Relaxed structures from a DFT study of an O vacancy near the interface of amorphous Al2O3 on amorphous In3GaZn2O8

They can include metastable forms and reference structures, such as a clean host or a free molecule. Learned potentials proposed many of the starting structures, and made any amorphous part.

A reaction's end (Al52Ga10H2In30O157Zn20), relaxed in r2SCAN:
271
Lattice="11 0 0 0 11 0 0 0 26.1985" pbc="T T T"
O 7.53 9.479 0.219
O 0.355 10.15 0.17
In 8.26 3.517 0.338
In 2.567 3.715 0.645
O 5.563 7.12 0.599
Zn 6.887 0.225 0.836
Zn 3.598 0.35 0.758
O 9.191 5.227 0.953
Ga 5.713 5.228 1.05
In 3.498 7.478 1.125
In 9.399 9.24 1.065
O 5.977 3.189 1.159
O 1.354 7.853 1.162
In 10.959 6.285 1.294
O 3.835 5.223 1.427
Zn 0.021 2.394 1.542
O 9.167 2.295 1.724
O 3.306 9.679 1.702
O 3.378 2.011 1.845
Zn 1.367 9.803 1.967
O 9.382 7.569 2.37
O 5.843 0.134 2.458
O 0.857 0.769 2.537
O 1.316 3.512 2.464
O 8.824 10.598 2.555
Zn 8.428 5.744 2.662
In 5.311 2.147 2.83
O 6.51 5.616 2.756
O 3.961 7.28 3.202
Ga 2.259 1.774 3.38
Zn 4.058 5.185 3.434
Ga 10.33 0.128 3.466
O 0.54 6.506 3.494
Zn 8.854 2.728 3.561
O 0.203 9.453 3.632
In 4.241 9.583 3.577
O 9.454 4.522 3.933
O 7.146 1.996 3.968
Ga 10.173 7.773 4.062
O 3.47 0.497 4.228
In 0.65 4.46 4.247
O 6.088 8.982 4.244
In 7.252 10.728 4.162
O 4.667 3.549 4.26
Zn 2.284 7.169 4.263
In 6.284 6.929 4.472
O 9.981 1.45 4.663
O 2.583 5.338 4.85
O 8.454 7.128 4.941
O 1.75 2.611 4.98
O 2.882 8.789 5.225
Zn 1.105 9.481 5.417
O 8.791 10.029 5.543
In 6.295 2.774 5.702
O 6.911 4.827 5.763
In 8.935 5.236 5.89
O 10.815 8.012 5.853
Zn 4.232 0.494 6.01
O 6.272 0.495 5.962
In 3.158 3.919 6.201
O 5.14 6.848 6.228
O 0.013 4.799 6.256
In 9.558 0.654 6.562
Zn 1.315 1.57 6.557
O 4.458 2.348 6.65
H 10.626 3.292 6.768
H 7.841 2.783 6.931
In 8.826 8.349 6.858
O 0.659 10.74 6.882
Zn 0.385 6.526 7.087
In 3.899 8.232 7.098
O 10.505 2.439 7.282
Zn 5.875 5.445 7.329
O 4.244 10.297 7.584
O 9.357 6.413 7.653
O 2.076 2.815 7.802
O 1.747 7.766 7.841
O 7.114 8.738 7.964
In 6.432 10.765 7.959
O 4.169 4.69 8.085
O 8.443 0.581 8.312
Ga 0.859 9.436 8.257
In 3.996 2.533 8.733
In 7.781 2.737 8.836
O 10.109 9.109 8.815
O 5.96 1.674 8.905
O 6.843 4.777 8.926
In 0.401 3.041 9.201
O 4.367 8.007 9.22
Zn 8.634 5.566 9.256
O 9.441 3.802 9.718
Zn 2.297 7.472 9.797
O 1.823 9.621 9.815
In 3.966 10.08 9.847
In 6.563 8.157 9.913
O 3.301 1.059 10.042
O 10.92 1.158 10.005
In 4.835 5.186 10.068
In 9.229 0.005 10.2
O 6.097 10.219 10.175
O 1.892 3.725 10.431
O 8.505 7.16 10.418
Ga 10.16 8 10.37
O 0.546 6.855 10.605
Zn 1.523 0.393 10.659
O 4.668 3.225 10.738
Zn 5.952 1.547 10.907
O 7.969 1.633 10.856
O 3.212 6.291 11.069
O 6.017 6.487 11.17
O 9.893 9.477 11.545
Ga 3.047 2.712 11.6
In 9.138 2.965 11.912
In 1.45 5.289 11.865
O 3.721 9.524 12.007
Zn 7.844 6.397 12.156
O 2.045 1.285 12.299
In 4.484 7.471 12.302
O 10.828 3.962 12.404
O 7.9 4.534 12.613
O 5.277 1.226 12.691
O 6.243 8.572 12.688
Zn 5.493 10.338 12.802
O 2.9 4.04 12.883
O 9.988 1.366 13.263
Ga 9.917 8.936 13.32
O 8.692 7.54 13.527
Ga 0.805 1.42 13.601
In 2.444 9.45 13.646
O 0.62 8.359 13.757
O 0.894 5.639 14.021
O 3.398 7.513 14.019
Al 10.934 4.202 14.133
Ga 5.874 2.036 14.204
O 5.667 3.88 14.283
Al 7.503 4.209 14.302
O 7.695 2.397 14.439
Zn 3.845 4.499 14.38
In 7.118 8.505 14.588
O 1.301 10.942 14.582
O 0.89 2.859 14.741
O 6.338 10.458 14.677
O 9.404 9.911 14.834
O 9.417 4.491 14.998
Al 0.741 7.065 14.958
In 9.128 1.059 15.208
O 7.258 5.692 15.371
O 3.047 9.378 15.73
O 5.232 1.567 15.936
O 4.036 5.756 15.923
Al 8.958 5.955 15.943
O 10.2 7.236 15.873
Al 3.627 7.628 15.86
O 5.607 7.675 15.956
O 1.908 6.87 16.234
Al 6.129 0.059 16.296
O 2.98 3.513 16.299
Al 9.757 8.943 16.318
Al 1.799 10.515 16.273
Al 5.755 5.848 16.41
Al 1.2 2.634 16.498
O 8.069 8.461 16.634
O 10.361 2.056 16.704
Al 2.359 5.181 16.707
O 7.812 0.394 16.797
O 2.019 1.133 16.899
Al 4.522 2.866 16.958
O 0.27 9.711 16.956
O 0.622 4.302 17.066
O 5.718 4.177 17.249
Al 9.762 3.573 17.43
O 5.483 9.846 17.403
O 8.874 5.152 17.522
Al 6.526 8.276 17.495
O 8.023 2.88 17.851
O 3.841 7.751 17.87
O 6.611 6.408 17.982
Al 7.257 4.457 18.125
O 2.572 10.254 18.236
Al 7.9 1.221 18.352
Al 4.072 9.406 18.351
O 4.18 2.02 18.45
O 2.528 5.302 18.463
Al 2.515 1.13 18.722
Al 0.819 9.62 18.692
O 1.41 2.578 18.843
Al 2.693 6.965 18.952
Al 1.089 4.376 19.101
O 6.454 0.604 19.183
O 10.167 3.499 19.231
O 1.309 7.998 19.178
O 6.82 8.562 19.25
O 10.138 9.094 19.302
O 9.307 0.889 19.383
O 0.014 5.752 19.489
O 0.767 0.216 19.579
Al 10.866 1.86 19.562
Al 7.204 6.833 19.697
O 7.494 4.747 19.887
Al 10.651 7.444 19.941
Al 5.043 1.545 19.954
Al 9.416 5.049 20.025
O 8.906 6.822 20.082
O 4.519 9.374 20.144
Al 6.365 10.005 20.3
Al 9.46 10.361 20.28
O 3.335 0.881 20.41
O 3.42 6.798 20.548
O 5.881 2.852 20.935
O 1.813 4.332 20.916
O 5.915 6.411 20.863
O 7.955 10.218 21.094
O 0.406 1.924 21.303
Al 6.103 4.66 21.298
Al 4.81 7.782 21.294
O 5.545 0.374 21.404
Al 0.931 0.209 21.48
Al 3.766 10.476 21.497
Al 2.936 5.51 21.636
O 2.048 9.835 21.553
O 9.787 4.67 21.735
O 0.149 7.43 21.652
O 10.392 10.415 21.754
O 6.156 8.786 21.967
Al 1.363 3.108 22.108
O 4.352 4.58 22.185
Al 6.43 1.711 22.258
Al 1.697 8.169 22.401
Al 0.152 5.769 22.587
O 3.622 8.312 22.579
O 8.121 2.179 22.675
Al 7.553 9.526 22.663
O 7.159 4.807 22.806
O 1.928 6.335 22.817
Al 8.717 3.905 22.917
O 2.774 2.406 22.969
O 3.956 10.905 23.314
O 1 0.44 23.437
O 0.704 4.081 23.369
Al 10.44 9.987 23.441
Al 4.127 3.412 23.503
O 8.981 8.866 23.483
O 7.029 0.013 23.621
O 5.567 2.384 23.672
Al 2.641 0.883 23.883
O 0.746 8.826 23.872
O 10.099 5.962 23.99
O 5.011 6.426 24.029
Al 8.363 1.273 24.232
Al 6.545 5.727 24.221
Al 4.124 7.876 24.201
Al 5.38 10.756 24.366
Al 9.278 7.382 24.478
O 9.788 0.293 24.551
O 9.273 3.476 24.564
O 7.567 7.069 24.838
O 5.37 9.054 24.813
Al 10.969 4.033 24.957
Al 0.49 0.69 25.32
O 3.987 3.402 25.278
O 2.811 8.04 25.344
O 6.537 4.558 25.546
O 2.315 0.726 25.561
Al 5.659 2.592 25.596
Al 1.045 8.505 25.635
O 7.431 1.761 25.654
O 5.166 0.753 25.813
O 0.352 2.41 25.794
Al 6.542 8.173 25.821
O 10.257 7.847 25.872
O 0.954 4.953 26.144

A reaction's end (Al52Ga10H2In30O157Zn20), relaxed in r2SCAN:
271
Lattice="11 0 0 0 11 0 0 0 26.1985" pbc="T T T"
O 7.536 9.46 0.241
O 0.332 10.055 0.208
In 8.24 3.511 0.415
In 2.565 3.741 0.636
O 5.549 7.154 0.64
Zn 6.912 0.207 0.812
Zn 3.596 0.318 0.775
O 9.236 5.173 1.04
O 5.981 3.182 1.136
Ga 5.744 5.268 1.052
In 3.464 7.443 1.107
In 9.381 9.072 1.094
O 1.306 7.719 1.154
O 3.868 5.203 1.422
In 0.104 6.014 1.421
Zn 0.034 2.465 1.615
O 3.27 9.652 1.731
O 9.175 2.263 1.763
O 3.288 2.024 1.908
Zn 1.342 9.695 1.956
O 1.049 4.008 2.258
O 5.791 0.072 2.419
O 0.84 0.823 2.512
O 9.423 7.489 2.466
O 8.835 10.504 2.56
In 5.342 2.099 2.759
O 6.545 5.589 2.772
Zn 8.489 5.688 2.761
O 3.908 7.253 3.167
Ga 10.33 0.106 3.434
Zn 4.141 5.15 3.421
Ga 2.311 1.54 3.456
Zn 8.858 2.704 3.607
O 0.584 6.528 3.622
In 4.288 9.427 3.573
O 0.261 9.465 3.632
O 7.155 1.885 3.917
O 9.468 4.474 4.08
Ga 10.216 7.751 4.15
O 6.182 8.822 4.093
In 7.234 10.637 4.142
O 4.724 3.466 4.184
O 3.366 0.269 4.29
In 0.676 4.463 4.311
Zn 2.324 7.116 4.328
O 10.043 1.433 4.626
In 6.446 6.819 4.593
O 2.713 5.279 4.818
O 1.749 2.6 4.863
O 8.561 7.06 5.089
O 2.964 8.698 5.284
Zn 1.221 9.535 5.388
In 6.262 2.755 5.614
O 8.758 10.079 5.604
O 6.899 4.83 5.724
O 6.119 0.282 5.882
O 10.863 8.141 5.903
Zn 4.154 0.44 6.048
In 9.058 5.096 6.122
In 3.095 3.905 6.245
O 0.243 4.945 6.305
O 5.226 6.887 6.302
In 9.295 0.858 6.515
Zn 1.075 1.685 6.489
H 7.755 2.188 6.559
O 4.436 2.325 6.594
In 8.888 8.4 6.921
O 0.919 10.737 6.859
Zn 0.465 6.646 7.098
In 3.95 8.226 7.164
Zn 5.904 5.392 7.328
O 10.462 2.272 7.382
H 8.644 3.935 7.483
O 4.22 10.291 7.663
O 2.081 2.798 7.762
O 9.485 6.526 7.767
O 1.823 7.832 7.897
In 6.41 10.78 7.947
O 7.154 8.764 8.029
O 4.166 4.691 8.066
Ga 0.925 9.521 8.238
O 8.374 0.558 8.392
In 4.003 2.534 8.697
O 6.003 1.762 8.842
In 7.861 2.793 8.826
O 10.174 9.188 8.825
O 6.801 4.853 8.994
In 0.353 3.044 9.105
Zn 8.65 5.59 9.261
O 4.411 8.018 9.279
O 9.466 3.868 9.848
Zn 2.272 7.526 9.851
O 1.82 9.668 9.853
In 3.955 10.107 9.88
O 3.295 1.091 10.029
In 6.571 8.202 9.974
In 4.836 5.214 10.061
In 9.248 0.058 10.213
O 10.883 1.278 10.226
O 6.073 10.274 10.18
Ga 10.15 8.042 10.342
O 1.824 3.736 10.402
O 8.494 7.204 10.433
O 0.532 6.913 10.648
Zn 1.515 0.45 10.669
O 4.644 3.248 10.703
Zn 5.971 1.609 10.874
O 7.967 1.676 10.871
O 3.198 6.309 11.062
O 6.015 6.497 11.204
O 9.846 9.504 11.538
Ga 3.016 2.75 11.557
In 9.203 2.977 11.903
In 1.423 5.294 11.861
O 3.723 9.536 12.011
Zn 7.864 6.383 12.158
O 2.09 1.306 12.319
In 4.486 7.481 12.307
O 10.847 3.992 12.482
O 6.254 8.613 12.646
O 5.314 1.252 12.665
O 7.957 4.545 12.656
O 2.912 4.076 12.846
Zn 5.505 10.372 12.78
O 10.008 1.381 13.279
Ga 9.912 8.953 13.311
O 8.688 7.558 13.52
Ga 0.827 1.448 13.603
In 2.444 9.468 13.643
O 0.614 8.373 13.74
O 3.396 7.538 14.008
O 0.924 5.656 14.058
Ga 5.885 2.045 14.197
Al 10.962 4.222 14.205
O 5.669 3.89 14.27
Al 7.504 4.208 14.322
Zn 3.833 4.48 14.378
O 7.701 2.407 14.465
In 7.118 8.528 14.571
O 1.301 10.951 14.572
O 6.329 10.47 14.668
O 0.927 2.865 14.761
O 9.393 9.92 14.827
Al 0.745 7.095 14.966
O 9.455 4.474 15.119
In 9.147 1.072 15.212
O 7.273 5.694 15.382
O 3.06 9.397 15.718
O 5.237 1.579 15.928
O 4.034 5.776 15.9
O 10.203 7.258 15.876
Al 3.632 7.648 15.854
O 5.611 7.69 15.931
Al 8.956 5.988 15.987
O 1.916 6.91 16.239
Al 6.133 0.072 16.291
O 2.998 3.534 16.29
Al 9.753 8.964 16.319
Al 1.811 10.53 16.264
Al 5.75 5.861 16.398
Al 1.225 2.643 16.524
O 8.068 8.456 16.623
O 10.383 2.056 16.705
Al 2.363 5.206 16.689
O 7.82 0.396 16.789
O 2.063 1.143 16.878
O 0.275 9.732 16.937
Al 4.528 2.875 16.955
O 0.635 4.332 17.028
O 5.714 4.193 17.233
Al 9.763 3.606 17.353
O 5.484 9.857 17.393
Al 6.521 8.286 17.488
O 8.874 5.192 17.573
O 8.024 2.902 17.801
O 3.849 7.763 17.865
O 6.591 6.427 17.97
Al 7.244 4.468 18.119
O 2.578 10.266 18.226
Al 7.902 1.247 18.334
Al 4.075 9.417 18.348
O 2.532 5.317 18.445
O 4.193 2.044 18.454
Al 2.531 1.145 18.711
Al 0.819 9.639 18.674
O 1.415 2.592 18.783
Al 2.688 6.98 18.942
Al 1.083 4.393 19.072
O 6.454 0.635 19.164
O 10.184 3.515 19.163
O 1.307 8.02 19.163
O 6.802 8.575 19.245
O 10.129 9.118 19.271
O 9.306 0.909 19.365
O 0.021 5.78 19.447
Al 10.865 1.875 19.52
O 0.768 0.23 19.554
Al 7.184 6.843 19.693
O 7.468 4.765 19.872
Al 9.408 5.063 19.932
Al 10.637 7.464 19.908
Al 5.057 1.581 19.968
O 8.896 6.837 20.032
O 4.506 9.395 20.142
Al 6.354 10.031 20.285
Al 9.452 10.38 20.263
O 3.324 0.92 20.407
O 3.402 6.811 20.545
O 1.814 4.33 20.891
O 5.904 6.429 20.874
O 5.89 2.867 20.969
O 7.944 10.241 21.073
O 0.415 1.927 21.264
Al 6.111 4.671 21.314
Al 4.793 7.802 21.296
O 5.541 0.401 21.385
Al 0.927 0.213 21.458
O 2.053 9.846 21.547
Al 3.766 10.521 21.48
O 9.802 4.659 21.619
Al 2.913 5.521 21.633
O 0.116 7.458 21.624
O 10.385 10.427 21.739
O 6.132 8.819 21.976
Al 1.347 3.116 22.081
O 4.333 4.602 22.203
Al 6.482 1.707 22.301
Al 1.668 8.172 22.39
Al 0.073 5.775 22.514
O 3.59 8.276 22.592
O 8.146 2.298 22.691
Al 7.526 9.594 22.658
O 7.152 4.867 22.828
O 1.85 6.316 22.797
O 2.735 2.431 23.006
Al 8.791 4.104 22.97
O 0.599 4.057 23.324
O 3.95 10.928 23.295
O 0.987 0.431 23.434
Al 10.421 10.013 23.435
Al 4.116 3.421 23.509
O 8.946 8.913 23.474
O 6.996 0.092 23.572
O 5.563 2.407 23.685
O 9.783 5.898 23.766
Al 2.62 0.875 23.883
O 0.708 8.813 23.865
O 4.957 6.42 24.11
Al 6.514 5.759 24.239
Al 4.093 7.891 24.218
Al 8.514 1.506 24.265
Al 5.378 10.788 24.348
Al 9.203 7.388 24.417
O 9.804 0.326 24.576
O 9.308 3.367 24.604
O 7.507 7.119 24.838
O 5.332 9.087 24.827
Al 0.041 3.85 24.958
O 3.986 3.39 25.294
Al 0.503 0.603 25.376
O 2.769 8.028 25.352
O 2.324 0.625 25.562
Al 5.662 2.575 25.585
O 6.581 4.61 25.584
Al 0.977 8.401 25.626
O 7.439 1.776 25.664
O 5.161 0.756 25.826
O 10.216 7.758 25.809
Al 6.501 8.202 25.832
O 0.421 2.333 25.859
O 1.001 4.949 25.956

A reaction's end (Al52Ga10H2In30O157Zn20), relaxed in r2SCAN:
271
Lattice="11 0 0 0 11 0 0 0 26.1985" pbc="T T T"
O 0.351 10.145 0.179
O 7.551 9.517 0.28
In 8.258 3.571 0.425
In 2.566 3.826 0.571
O 5.583 7.2 0.629
Zn 6.862 0.268 0.775
Zn 3.588 0.45 0.752
Ga 5.748 5.311 1.029
O 9.192 5.287 1.027
O 5.994 3.238 1.132
In 3.503 7.533 1.099
O 1.343 7.82 1.124
In 9.411 9.2 1.123
In 0.092 6.11 1.234
O 3.867 5.274 1.432
Zn 0.023 2.491 1.57
O 3.304 9.746 1.671
O 9.164 2.315 1.796
O 3.324 2.117 1.922
Zn 1.379 9.812 1.925
O 1.022 4.091 2.088
O 5.834 0.157 2.435
O 0.854 0.898 2.523
O 9.378 7.615 2.54
O 8.96 10.575 2.69
In 5.398 2.183 2.778
O 6.533 5.587 2.761
Zn 8.492 5.783 2.798
O 4.082 7.377 3.168
Zn 4.146 5.131 3.411
Ga 2.335 1.618 3.461
O 0.719 6.641 3.451
In 4.338 9.622 3.503
Ga 10.451 0.175 3.576
Zn 8.906 2.649 3.673
O 0.416 9.536 3.696
O 7.174 1.927 4.026
O 9.482 4.469 3.989
Ga 10.421 7.873 4.021
In 0.723 4.631 4.088
O 6.165 9.017 4.202
In 7.349 10.716 4.22
O 3.338 0.322 4.306
O 4.776 3.51 4.277
Zn 2.457 7.199 4.282
In 6.226 6.994 4.384
O 1.719 2.796 4.726
O 2.723 5.353 4.78
O 10.164 1.413 4.888
O 8.214 6.806 5.145
O 3.043 8.717 5.339
Zn 1.279 9.463 5.517
In 6.027 2.497 5.732
O 8.789 9.995 5.699
O 10.792 7.957 5.832
O 6.076 0.342 5.943
In 8.999 4.99 6.004
Zn 3.993 0.256 6.136
O 0.177 4.767 6.143
H 8.308 1.883 6.239
Zn 0.403 2.649 6.22
In 3.039 3.929 6.227
O 5.243 6.556 6.195
H 7.873 1.28 6.275
O 4.138 2.168 6.594
O 7.323 3.851 6.663
In 8.756 8.164 6.831
In 9.833 0.366 6.905
O 0.794 10.56 7.017
Zn 0.399 6.461 7.084
In 4.028 7.994 7.151
Zn 5.974 5.216 7.366
O 9.926 2.45 7.512
O 1.786 2.893 7.676
O 9.429 6.251 7.693
O 4.252 10.084 7.657
O 1.802 7.593 7.871
O 7.045 8.595 7.955
In 6.414 10.669 7.974
O 4.162 4.561 8.052
Ga 0.887 9.243 8.303
O 8.387 0.371 8.446
O 5.988 1.729 8.721
In 3.829 2.459 8.668
In 7.884 2.737 8.714
O 10.128 8.905 8.772
O 6.797 4.809 9.1
In 0.261 2.957 9.187
Zn 8.622 5.539 9.336
O 4.404 7.823 9.267
Zn 2.249 7.334 9.847
In 3.929 9.956 9.843
O 3.239 0.941 9.933
O 9.391 3.805 9.88
In 6.545 8.074 9.939
O 1.81 9.457 9.885
O 10.86 1.042 9.996
In 4.822 5.132 10.079
O 6.056 10.164 10.166
In 9.118 0.019 10.376
O 1.776 3.618 10.439
Ga 10.134 7.949 10.386
O 8.467 7.136 10.474
Zn 1.481 0.303 10.603
O 4.562 3.14 10.665
O 0.492 6.777 10.675
Zn 5.911 1.605 10.794
O 7.893 1.661 10.896
O 3.178 6.188 11.107
O 5.982 6.424 11.259
Ga 2.975 2.656 11.585
O 9.852 9.432 11.562
In 1.387 5.199 11.9
In 9.072 2.985 11.972
O 3.718 9.472 11.992
Zn 7.797 6.391 12.22
O 2.014 1.198 12.257
In 4.462 7.419 12.325
O 10.765 3.947 12.536
O 5.276 1.207 12.621
O 7.912 4.559 12.745
O 6.235 8.563 12.681
Zn 5.5 10.327 12.704
O 2.857 3.957 12.883
O 9.961 1.313 13.237
Ga 9.904 8.898 13.341
Ga 0.783 1.393 13.574
O 8.669 7.519 13.578
In 2.426 9.433 13.619
O 0.605 8.318 13.747
O 3.357 7.506 14.012
O 0.919 5.589 14.107
Ga 5.866 1.944 14.176
O 5.609 3.799 14.286
Al 10.936 4.171 14.262
O 7.684 2.371 14.442
Al 7.391 4.16 14.364
Zn 3.784 4.398 14.405
In 7.105 8.552 14.583
O 6.333 10.508 14.649
O 1.272 10.907 14.55
O 0.891 2.788 14.763
O 9.38 9.891 14.84
Al 0.739 7.054 14.98
In 9.144 1.045 15.212
O 9.479 4.409 15.275
O 7.247 5.629 15.428
O 3.063 9.389 15.699
Al 3.619 7.638 15.845
O 5.228 1.558 15.935
O 4.018 5.759 15.887
O 10.2 7.231 15.895
O 5.602 7.676 15.926
Al 8.925 5.989 16.022
Al 1.804 10.508 16.236
Al 6.131 0.064 16.293
O 2.988 3.514 16.274
O 1.91 6.907 16.255
Al 9.75 8.937 16.331
Al 5.716 5.855 16.422
Al 1.217 2.613 16.537
O 8.062 8.417 16.627
O 10.371 2.03 16.726
Al 2.353 5.193 16.675
O 7.819 0.38 16.789
O 2.065 1.113 16.857
Al 4.518 2.859 16.949
O 0.275 9.714 16.924
O 0.642 4.327 17.001
Al 9.745 3.631 17.27
O 5.682 4.187 17.258
O 5.484 9.845 17.383
Al 6.508 8.274 17.487
O 8.859 5.219 17.629
O 8.007 2.912 17.76
O 3.851 7.759 17.852
O 6.562 6.428 17.98
Al 7.225 4.465 18.124
O 2.579 10.253 18.224
Al 7.895 1.262 18.318
Al 4.074 9.411 18.338
O 4.174 2.027 18.446
O 2.531 5.313 18.428
Al 2.518 1.126 18.695
O 1.411 2.589 18.73
Al 0.819 9.638 18.657
Al 2.678 6.978 18.918
Al 1.071 4.394 19.039
O 10.181 3.529 19.119
O 6.447 0.648 19.153
O 1.301 8.022 19.151
O 6.801 8.585 19.24
O 10.123 9.131 19.254
O 9.293 0.921 19.351
O 0.028 5.791 19.435
O 0.764 0.24 19.514
Al 10.851 1.886 19.464
Al 7.181 6.854 19.688
O 7.45 4.764 19.874
Al 9.402 5.077 19.876
Al 10.632 7.474 19.892
Al 5.038 1.583 19.959
O 8.893 6.85 20.005
O 4.509 9.404 20.13
Al 9.445 10.393 20.246
Al 6.353 10.042 20.275
O 3.3 0.92 20.409
O 3.406 6.83 20.52
O 1.832 4.333 20.845
O 5.904 6.448 20.869
O 5.867 2.877 20.955
O 7.941 10.259 21.065
O 0.417 1.944 21.214
Al 6.1 4.687 21.296
Al 4.796 7.816 21.28
Al 0.933 0.234 21.41
O 5.529 0.408 21.374
O 2.04 9.856 21.528
Al 3.758 10.513 21.475
O 9.771 4.708 21.594
Al 2.909 5.536 21.596
O 0.102 7.488 21.608
O 10.389 10.456 21.713
Al 1.354 3.128 22.032
O 6.136 8.836 21.971
O 4.335 4.636 22.182
Al 6.47 1.718 22.278
Al 1.661 8.19 22.369
Al 0.064 5.804 22.485
O 8.138 2.308 22.648
O 3.595 8.316 22.568
Al 7.527 9.618 22.654
O 7.147 4.887 22.808
O 1.85 6.338 22.754
Al 8.759 4.081 22.901
O 2.741 2.465 22.976
O 0.586 4.072 23.252
O 3.942 10.947 23.293
O 0.987 0.464 23.412
Al 10.428 10.06 23.411
Al 4.121 3.454 23.481
O 8.954 8.957 23.482
O 6.997 0.131 23.559
O 5.565 2.434 23.664
O 9.858 5.956 23.797
O 0.705 8.846 23.85
Al 2.619 0.917 23.854
O 4.988 6.48 24.087
Al 8.505 1.549 24.245
Al 6.537 5.801 24.218
Al 4.126 7.95 24.193
Al 5.379 10.839 24.334
Al 9.242 7.436 24.429
O 9.8 0.377 24.545
O 9.28 3.418 24.555
O 7.541 7.152 24.836
O 5.374 9.137 24.816
Al 0.013 3.928 24.883
Al 0.493 0.688 25.33
O 4.004 3.458 25.266
O 2.804 8.104 25.327
O 2.315 0.745 25.54
Al 5.686 2.655 25.561
O 6.571 4.631 25.552
Al 1.013 8.492 25.607
O 7.45 1.836 25.656
O 5.168 0.821 25.806
O 0.371 2.411 25.812
O 1.015 5.034 25.829
O 10.237 7.822 25.848
Al 6.542 8.249 25.824
